Relaxed point defects in AgAsO3 (C2/c)

Each is one defect in a periodic cell, named by the atoms that it adds and removes. Nearby atoms may have rearranged, and its site needn't be the most stable one. Unless it was free, the lattice is the bulk crystal's, which may come from another functional.

One O vacancy (Ag16As16O47), relaxed in r2SCAN:
79
Lattice="0 10.5068 0 -10.8903 0 -0.4223 3.1643 -15.7602 10.1185" pbc="T T T"
O -9.194 4.812 -0.134
O -3.666 -0.401 0.121
O -9.519 7.512 0.448
O -3.925 2.311 0.748
O -4.128 6.108 0.727
As -8.121 1.042 0.801
Ag -5.634 4.158 1.047
As -8.782 6.141 0.979
Ag -5.696 8.141 1.043
As -2.519 6.153 1.095
Ag -0.136 -1.076 1.201
As -3.245 0.905 1.249
O -7.205 2.338 1.321
Ag -0.2 2.856 1.291
O -7.171 6.111 1.326
O -1.629 0.835 1.615
O -1.793 7.536 1.608
O -7.524 -0.288 1.996
O -2.111 4.835 2.222
O -9.742 5.596 2.363
O -4.221 0.369 2.62
O -4.637 -2.369 3.063
As -8.497 -0.887 3.301
O 0.777 -0.809 3.33
O 0.834 2.87 3.277
O -4.683 4.346 3.284
Ag -6.189 2.264 3.353
As -9.332 4.235 3.438
Ag -6.248 -4.223 3.555
Ag -0.685 -2.901 3.644
As -3.07 4.329 3.622
As -3.895 -1.033 3.667
O -7.724 -6.257 3.799
O -7.853 -2.299 3.853
Ag -0.854 1.015 3.906
O -2.291 -1.048 4.063
O -2.321 2.976 4.183
O -8.148 0.391 4.505
O -2.674 -4.813 4.697
O -4.884 -0.53 5.045
O 0.603 -5.774 5.262
O -5.301 -8.307 5.482
O 0.257 -3.038 5.732
O -5.252 -4.348 5.752
Ag -6.824 -2.418 5.938
Ag -6.751 -6.378 6.021
O 0.173 0.824 6.035
As -4.535 -9.631 6.085
As -3.637 -4.349 6.105
As 1.799 -9.657 6.336
Ag -1.364 -7.646 6.292
O -8.291 -4.396 6.279
As 0.991 -4.384 6.321
Ag -1.374 -1.161 6.289
O -2.922 -9.612 6.438
O -8.38 -8.291 6.49
O -2.905 -3.022 6.738
O -3.29 -5.771 7.118
O 2.201 -11.043 7.391
O -5.499 -10.138 7.484
O 0.024 -4.877 7.722
O -5.816 -12.851 8.072
O -0.285 -7.573 8.335
O -5.835 -6.115 8.296
O -0.367 -11.571 8.451
Ag -7.297 -8.186 8.475
As -5.077 -11.472 8.588
Ag -1.907 -9.487 8.638
As -4.196 -6.177 8.589
Ag -7.276 -4.209 8.637
As 1.246 -11.546 8.791
As 0.441 -6.19 8.844
Ag -2.019 -13.467 8.899
O -3.461 -11.415 8.908
O -3.523 -7.591 9.103
O 2.061 -6.135 9.18
O 2.006 -12.893 9.369
O -3.764 -15.344 9.62
O 1.627 -10.172 9.852
